Relaxed structures from a DFT study of a free-standing 0.41 nm thick (110) film of Ir (Fm-3m); 3 atomic layers

They can include metastable forms, forms that only their symmetry keeps from distorting, and reference structures, such as a clean host or a free molecule. Many lattices were held, and may come from another functional.

A film (3 Ir atoms), relaxed in PBEsol:
3
Lattice="2.724 0 0 0 3.8524 0 0 0 17.7" pbc="T T F"
Ir 0 0 7.606
Ir 1.362 1.926 8.85
Ir 0 0 10.094

A film (3 Ir atoms), relaxed in r2SCAN:
3
Lattice="2.724 0 0 0 3.8524 0 0 0 17.7" pbc="T T F"
Ir 0 0 7.603
Ir 1.362 1.926 8.85
Ir 0 0 10.097
